Relaxed structures from a DFT study of a Si dangling bond (backed by two Si and one O) near the interface of Al-doped HfO2/SiO2 on Si(001)

They can include metastable forms and reference structures, such as a clean host or a free molecule. Learned potentials proposed many of the starting structures, and made any amorphous part.

A periodic cell (Al8H7Hf60O260Si244, charge +1), relaxed in HSE06:
579
Lattice="10.8885 10.8885 0 -10.8885 10.8885 0 1.0586 -0.7859 38.2747" pbc="T T T"
O -2.535 18.9 -0.003
O 0.197 16.227 0.147
O -7.894 13.694 0.154
O 2.98 13.708 0.174
Si -1.472 9.18 0.285
Si -1.468 20.093 0.284
Si -8.905 12.446 0.406
Si 2.04 12.411 0.39
Si -0.919 4.244 0.474
Si 1.237 6.49 0.532
Si -3.635 17.845 0.538
Si -3.622 6.92 0.56
Si 4.833 9.929 0.65
Si -4.415 11.644 0.575
Si 6.482 11.649 0.57
Si 1.285 17.427 0.57
Si -6.068 9.928 0.659
Si -6.771 14.738 0.674
Si 4.138 14.731 0.674
Si -0.758 15.243 0.981
Si 0.249 2.608 1.677
Si 0.113 8.124 1.742
Si -2.563 10.753 1.702
Si 8.338 10.776 1.705
Si 0.289 13.359 1.729
Si 0.13 19.055 1.749
Si -2.463 5.363 1.847
Si -5.184 8.121 1.838
Si 5.698 8.125 1.846
Si 3.023 10.829 1.811
Si -7.876 10.857 1.801
Si 2.882 5.42 1.852
Si -5.239 13.457 1.859
Si 5.668 13.461 1.864
Si -2.561 16.302 1.933
Si 2.92 16.32 1.86
Si -1.151 1.275 3.031
Si -3.847 3.989 3.142
Si 4.28 6.773 3.15
Si -9.314 9.489 3.077
Si 1.556 9.459 3.059
Si -1.19 12.116 3.073
Si 1.551 3.975 3.156
Si -6.588 6.79 3.17
Si -1.161 6.764 3.208
Si -3.82 9.426 3.222
Si 7.071 9.442 3.212
Si -3.891 14.846 3.185
Si 1.558 14.895 3.165
Si -1.138 17.695 3.23
Si -6.614 12.185 3.272
Si 4.28 12.188 3.261
Si -10.681 10.837 4.446
Si -2.476 2.634 4.47
Si -5.224 5.375 4.482
Si 0.212 5.366 4.508
Si -7.973 8.139 4.492
Si 2.912 8.132 4.485
Si -5.216 10.802 4.546
Si 0.21 10.805 4.458
Si 5.671 10.806 4.547
Si -2.483 13.517 4.495
Si -5.249 16.271 4.498
Si 0.207 16.267 4.527
Si -2.504 8.081 4.589
Si 2.906 13.547 4.567
Si -7.983 13.56 4.565
Si -2.517 18.995 4.603
Si 1.576 6.74 5.843
Si 1.541 1.292 5.873
Si -1.155 4.012 5.861
Si 4.289 4.035 5.872
Si -3.891 6.72 5.898
Si 6.992 6.722 5.898
Si -6.609 9.465 5.887
Si -1.128 9.463 5.868
Si 4.276 9.461 5.878
Si -3.859 12.182 5.869
Si 1.534 12.171 5.872
Si 7.038 12.194 5.852
Si -1.159 14.901 5.872
Si 4.296 14.932 5.857
Si 1.584 17.64 5.853
Si -1.118 20.374 5.863
Si 0.197 2.661 7.233
Si -2.516 5.362 7.24
Si 2.94 5.402 7.212
Si -5.255 8.094 7.241
Si 0.216 8.091 7.213
Si 5.629 8.098 7.241
Si -7.973 10.831 7.238
Si -2.496 10.826 7.209
Si 2.917 10.828 7.236
Si 8.389 10.834 7.205
Si 0.199 13.546 7.236
Si -5.232 13.555 7.211
Si 5.656 13.552 7.201
Si -2.52 16.256 7.245
Si 2.946 16.289 7.21
Si 0.212 18.99 7.213
Si -1.164 1.293 8.579
Si -3.892 4.011 8.585
Si 1.583 4.038 8.558
Si -6.612 6.74 8.598
Si 4.274 6.74 8.598
Si -1.153 6.75 8.587
Si -9.339 9.457 8.579
Si -3.873 9.483 8.56
Si 1.548 9.454 8.577
Si 7.016 9.487 8.556
Si -6.594 12.203 8.58
Si -1.166 12.179 8.582
Si 4.296 12.204 8.575
Si -3.89 14.899 8.592
Si 1.587 14.927 8.556
Si -1.152 17.644 8.586
Si 0.178 -0.078 9.935
Si -2.537 2.634 9.927
Si 2.928 2.682 9.931
Si -5.246 5.378 9.942
Si 0.24 5.396 9.927
Si 5.641 5.38 9.943
Si -7.983 8.107 9.93
Si -2.528 8.133 9.93
Si 2.906 8.108 9.931
Si 8.359 8.136 9.929
Si -5.215 10.848 9.935
Si 0.18 10.809 9.935
Si 5.673 10.849 9.934
Si -2.534 13.523 9.93
Si 2.93 13.569 9.93
Si 0.241 16.286 9.924
Si 1.554 1.292 11.243
Si -1.139 3.998 11.207
Si -6.608 9.476 11.234
Si 4.281 9.477 11.234
Si 1.555 12.18 11.243
Si -1.136 14.888 11.208
Si 4.291 4.024 11.315
Si -3.904 6.782 11.266
Si 1.57 6.768 11.329
Si 6.984 6.784 11.266
Si -1.198 9.491 11.333
Si 9.69 9.492 11.334
Si -3.864 12.187 11.35
Si 7.024 12.188 11.349
Si 4.292 14.912 11.314
Si 1.571 17.656 11.329
Si -2.472 5.4 12.5
Si -2.471 16.29 12.5
Si 0.163 2.614 12.587
Si -5.303 8.132 12.63
Si 5.585 8.133 12.63
Si -7.94 10.85 12.578
Si 2.949 10.85 12.578
Si 0.166 13.503 12.588
Si 2.962 5.412 12.675
Si 0.179 8.139 12.67
Si -5.229 13.565 12.688
Si 5.659 13.564 12.689
Si 2.963 16.299 12.674
Si 0.178 19.027 12.67
Si -2.542 10.827 12.772
Si 8.346 10.828 12.772
Si 1.548 3.996 13.869
Si -3.837 4.135 13.907
Si 1.55 14.884 13.871
Si -3.837 15.024 13.906
Si -1.199 6.736 13.955
Si -9.309 9.521 13.953
Si 1.579 9.521 13.954
Si -6.6 12.173 14.006
Si 4.289 12.173 14.006
Si -1.198 17.625 13.956
Si -1.159 1.327 14.109
Si -6.588 6.761 14.094
Si 4.301 6.761 14.094
Si -3.984 9.454 14.069
Si 6.905 9.455 14.07
Si -1.158 12.216 14.109
Si -3.007 7.631 15.146
Si 7.881 7.631 15.146
Si 2.737 2.524 15.229
Si -0.003 5.126 15.181
Si -4.668 5.904 15.207
Si 6.22 5.904 15.207
Si 2.739 13.412 15.231
Si -0.002 16.015 15.181
Si 0.584 0.257 15.329
Si -2.308 3.043 15.281
Si -7.858 8.323 15.344
Si 3.031 8.324 15.344
Si 0.584 11.146 15.329
Si -2.307 13.932 15.281
Si -5.629 10.54 15.423
Si 5.26 10.54 15.423
O -1.127 4.08 15.727
O -1.126 14.969 15.727
O 1.639 1.423 15.752
O -6.743 9.411 15.822
O 4.146 9.411 15.823
O 1.639 12.312 15.753
H 3.349 3.188 16.405
H 3.35 14.076 16.407
O 0.809 5.641 16.483
H -2.651 7.959 16.543
H 8.237 7.96 16.543
O 0.809 16.53 16.484
O 2.258 7.792 16.682
O -3.097 13.568 16.66
O 7.791 13.568 16.661
O 2.259 18.68 16.682
O -4.775 5.431 16.771
O 6.113 5.431 16.77
O 0.259 10.449 16.77
O 11.147 10.449 16.769
O -5.204 11.172 16.847
O 5.685 11.173 16.848
Si 1.175 6.868 17.451
Si 1.175 17.756 17.451
O -1.195 1.426 17.815
O -0.192 7.643 17.803
O -1.195 12.315 17.815
O -0.192 18.531 17.803
Si -0.39 10.972 18.145
Si 10.498 10.971 18.145
Si -2.605 13.032 18.103
Si 8.284 13.031 18.104
O 4.025 5.144 18.229
O 4.025 16.033 18.229
Si -5.315 5.59 18.272
Si 5.573 5.589 18.272
Si -4.897 11.001 18.434
Si 5.991 11.001 18.435
O -4.373 9.507 18.707
O 6.515 9.507 18.707
O -1.375 9.812 18.669
O 9.514 9.812 18.669
O -3.69 12.038 18.707
O 7.199 12.037 18.708
O 1.769 6.303 18.832
O -5.183 7.095 18.815
O 5.706 7.094 18.815
O 1.77 17.192 18.833
O -2.616 7.576 18.962
O 8.272 7.576 18.962
Si -1.149 8.235 18.954
Si -1.149 19.123 18.954
O -2.361 3.282 19.221
O -2.361 14.171 19.221
O -4.545 15.52 19.303
O 6.344 15.521 19.303
O 0.652 0.413 19.35
Si 2.908 5.301 19.375
Si -4.088 8.107 19.429
Si 6.8 8.107 19.429
O 0.652 11.302 19.35
O -6.105 11.355 19.428
O 4.783 11.355 19.428
Si 2.908 16.19 19.376
O 2.258 3.846 19.706
O 2.259 14.735 19.706
Si -3.336 4.105 20.207
Si -3.336 14.993 20.206
O -0.46 8.079 20.403
O -0.46 18.967 20.403
O 3.569 5.914 20.718
O 3.569 16.803 20.718
O -2.415 5.316 20.799
O -2.416 16.205 20.799
Si 0.238 0.756 20.879
Si 0.238 11.645 20.879
O -4.148 8.175 21.039
O 6.741 8.175 21.039
O -1.39 11.869 20.951
O 9.498 11.868 20.95
Si 2.236 3.103 21.14
Si 2.236 13.992 21.14
O 0.929 2.143 21.337
O -4.07 11.098 21.315
O 6.818 11.098 21.315
O 0.928 13.033 21.337
Hf -6.06 11.611 21.399
Hf 4.829 11.611 21.399
O -7.339 13.145 21.441
O 3.549 13.144 21.442
O -3.983 14.141 21.437
O 6.905 14.141 21.438
O 0.607 10.408 21.856
Si -2.609 11.346 21.851
Si 8.28 11.346 21.85
O 0.607 21.296 21.856
Si -1.817 5.683 22.242
O 1.877 7.905 22.191
Hf -0.032 8.58 22.218
O -7.072 10.183 22.208
O 3.817 10.182 22.208
Si -1.818 16.572 22.241
O 1.877 18.794 22.191
Hf -0.032 19.468 22.217
O 2.069 4.287 22.267
O 2.069 15.176 22.266
O -0.265 5.436 22.525
Hf 2.955 6.328 22.521
Al -3.303 8.478 22.486
Al 7.585 8.478 22.486
O -2.081 9.863 22.509
O 8.807 9.863 22.509
O -0.266 16.325 22.524
Hf 2.956 17.217 22.521
O -1.95 7.3 22.638
O -1.951 18.188 22.638
O -2.787 12.218 23.23
O 8.102 12.218 23.229
O -2.739 4.806 23.281
O -2.739 15.695 23.281
O -5.61 12.431 23.395
O 5.278 12.431 23.395
Hf -4.103 13.842 23.399
Hf 6.786 13.842 23.399
O -6.723 7.56 23.505
O 4.165 7.56 23.505
Al 0.819 4.453 23.569
Al 0.818 15.342 23.568
Hf -8.008 9.345 23.656
Hf 2.881 9.344 23.655
O -3.963 8.884 24.07
O 6.925 8.883 24.07
O 0.762 8.78 24.239
O 0.761 19.669 24.239
O 1.867 5.771 24.276
O -5.754 14.718 24.339
O 5.134 14.718 24.339
O 1.867 16.66 24.276
O -0.507 3.759 24.6
O -0.507 14.648 24.599
O 2.007 3.189 24.675
Hf -2.37 10.596 24.677
Hf 8.519 10.597 24.677
O -8.209 11.253 24.67
O 2.68 11.253 24.669
O -0.609 11.473 24.674
O 10.28 11.473 24.674
O 2.007 14.077 24.674
Hf -7.045 13.036 24.778
Hf 3.843 13.036 24.777
Hf -5.355 7.846 25.235
Hf 5.533 7.845 25.235
Hf -2.159 5.04 25.252
O -3.972 6.122 25.301
O 6.916 6.122 25.301
Hf -2.16 15.928 25.251
O -6.951 9.205 25.43
O 3.938 9.205 25.43
O -3.37 14.254 25.379
O 7.518 14.255 25.379
Hf 0.321 2.078 25.457
Hf 0.321 12.966 25.456
O -0.718 6.27 25.801
O -0.719 17.158 25.8
O 4.289 6.198 25.922
O -3.31 11.686 25.894
O 7.578 11.687 25.893
O 4.289 17.087 25.921
Hf 0.127 8.12 26.025
O -1.612 9.267 26.031
O 9.276 9.267 26.031
Hf 0.126 19.009 26.025
Hf 2.466 5.155 26.08
Hf 2.466 16.043 26.079
Hf 5.7 4.686 26.155
Hf 5.7 15.575 26.154
O -6.44 12.13 26.474
O 4.448 12.13 26.473
O 3.855 3.711 26.633
O 3.854 14.6 26.633
Hf -7.906 10.629 26.72
Hf 2.982 10.628 26.718
O 1.61 1.436 26.861
O 1.61 12.325 26.86
O 1.526 6.745 27.014
O -4.637 8.437 27.017
O 6.252 8.436 27.017
O 1.525 17.633 27.014
O 1.431 9.283 27.12
O 1.431 20.171 27.12
O -0.808 2.194 27.185
O 0.954 4.233 27.156
Hf -2.823 13.094 27.198
O -0.809 13.082 27.185
Hf 8.066 13.096 27.197
O 0.954 15.121 27.155
O -2.227 4.6 27.355
O -2.226 15.488 27.356
O -4.637 14.086 27.596
O 6.251 14.086 27.595
O -4.791 5.802 27.919
O 6.098 5.802 27.92
O -0.869 7.655 27.886
O -0.869 18.543 27.886
Hf -0.482 5.622 28.002
Hf -2.159 9.246 28.043
Hf 8.729 9.246 28.043
Hf -0.482 16.511 27.999
O -7.07 9.042 28.234
O 3.819 9.041 28.233
Hf -6.46 13.226 28.338
Hf 4.428 13.226 28.337
O -2.946 11.207 28.353
O 7.943 11.208 28.351
Hf 0.98 2.57 28.51
Hf 0.979 13.457 28.509
O -7.797 11.61 28.619
O 3.091 11.61 28.618
Hf -5.285 7.637 28.732
Hf 5.603 7.637 28.733
Hf 2.026 7.937 28.66
Hf 2.027 18.826 28.659
O 3.605 6.574 29.029
O 3.604 17.462 29.026
O 2.774 3.353 29.119
O -0.672 9.985 29.077
O 10.216 9.986 29.075
O 2.773 14.241 29.119
Hf -3.793 4.661 29.201
Hf -3.793 15.548 29.202
O -3.252 8.215 29.333
O 7.637 8.214 29.333
O -2.941 13.663 29.44
O 7.947 13.664 29.439
O -0.066 4.047 29.484
O -5.469 11.778 29.51
O 5.42 11.779 29.508
O -0.067 14.935 29.483
O 0.768 6.533 29.61
O 0.767 17.421 29.61
O 5.211 3.849 29.833
O -1.974 5.726 29.771
O 5.209 14.739 29.831
O -1.973 16.613 29.773
Hf -7.039 10.284 29.937
Hf 3.849 10.283 29.934
O -9.021 9.432 30.14
O 1.868 9.432 30.139
Hf -3.487 11.908 30.097
Hf 7.401 11.909 30.095
Hf 3.595 4.981 30.227
Hf 3.593 15.869 30.224
O 0.841 1.492 30.314
O 0.839 12.379 30.313
O -4.434 6.283 30.454
O 6.454 6.282 30.456
O -5.835 8.646 30.485
O 5.053 8.645 30.486
Al -2.804 7.064 30.733
Al 8.084 7.064 30.733
Hf 0.068 10.45 30.772
Hf 10.957 10.451 30.771
Hf 0.042 5.316 31.046
Hf 0.037 16.205 31.042
O -1.973 11.042 31.165
O 8.915 11.043 31.163
O 1.971 4.817 31.466
O 1.968 15.706 31.466
O 4.046 6.104 31.825
O -7.067 10.78 31.829
O 3.821 10.782 31.826
O -4.326 11.164 31.849
O 6.563 11.164 31.846
O 4.042 16.998 31.819
Al 1.229 2.184 31.928
Al 1.226 13.072 31.924
O -1.407 6.602 32.035
O -3.395 8.222 31.999
O 7.493 8.221 31.999
O -1.411 17.489 32.036
O -0.778 9.145 32.246
O 10.107 9.145 32.245
Hf -5.445 7.587 32.259
Hf 5.445 7.583 32.26
O -0.001 3.445 32.387
O -0.003 14.33 32.388
O 0.937 7.033 32.545
O 0.932 17.924 32.543
O 0.586 0.646 32.652
O 2.77 2.455 32.659
Si -5.733 10.859 32.69
Si 5.155 10.858 32.685
O 0.588 11.536 32.654
O 2.769 13.343 32.653
Hf -2.914 9.99 32.761
Hf 7.975 9.99 32.758
Si -0.5 7.678 32.905
Si -0.505 18.567 32.904
O -4.602 6.028 33.221
O 6.288 6.025 33.226
O -3.587 14.32 33.169
O 7.304 14.326 33.168
Hf 2.553 16.886 33.249
Hf 2.558 5.996 33.261
O -5.204 9.439 33.259
O 5.684 9.439 33.258
O -7.357 7.966 33.38
O 3.531 7.967 33.376
O -5.769 12.235 33.514
O 5.119 12.232 33.512
O 4.713 14.779 33.536
O 4.71 3.891 33.556
O -1.71 12.299 33.629
O 9.178 12.303 33.627
Si 3.955 2.458 33.732
Si 3.957 13.349 33.721
Si -4.683 15.423 33.766
Si 6.204 15.427 33.761
Si -0.187 0.929 34.053
Si 0.081 3.703 34.052
Si -0.186 11.815 34.056
Si 0.078 14.59 34.05
O 1.079 4.901 34.236
Si -2.574 13.598 34.234
Si 8.318 13.604 34.232
O 1.074 15.791 34.237
O -0.766 7.961 34.502
O -0.772 18.85 34.501
O -1.449 3.842 34.595
O -1.451 14.725 34.601
O 0.539 2.24 34.669
Si -7.671 8.825 34.729
Si 3.221 8.827 34.724
O -7.378 10.409 34.698
O -3.266 10.411 34.694
O 3.504 10.415 34.682
O 7.625 10.413 34.69
O 0.535 13.128 34.677
O 3.486 5.838 35.018
O 1.64 8.613 35.002
O -0.205 10.523 35
O 10.677 10.524 34.995
O 3.493 16.706 34.998
O 1.633 19.502 34.994
O 3.518 2.085 35.261
O -4.284 4.573 35.314
O 3.52 12.981 35.253
O -4.266 15.455 35.315
Si 0.139 8.985 35.436
O 7.51 12.934 35.448
Si 0.135 19.877 35.431
O -3.376 12.929 35.454
Si 7.097 11.406 35.849
Si 3.91 11.507 35.837
Si -3.796 11.401 35.856
Si -6.987 11.504 35.861
O -6.859 8.176 35.964
O 4.051 8.198 35.955
O -5.4 11.346 36.176
O 5.491 11.347 36.168
Si 3.917 6.621 36.335
Si 3.902 17.485 36.322
Si -4.512 4.942 36.84
Si 6.384 4.947 36.836
O -5.599 6.12 36.984
O 5.325 6.148 36.963
O -0.022 8.88 37.032
O -0.022 19.774 37.028
O -7.955 11.127 37.122
O 2.949 11.129 37.108
O -3.031 11.11 37.256
O 7.857 11.11 37.251
H -0.517 2.907 37.536
O -3.136 5.432 37.488
O 2.825 6.5 37.504
H -5.299 8.819 37.523
H 5.59 8.82 37.516
O -3.116 16.312 37.485
O 2.771 17.333 37.459
O -5.015 14.529 37.607
O 5.872 14.51 37.595
O 1.25 4.572 38.265
O -1.505 7.231 38.268
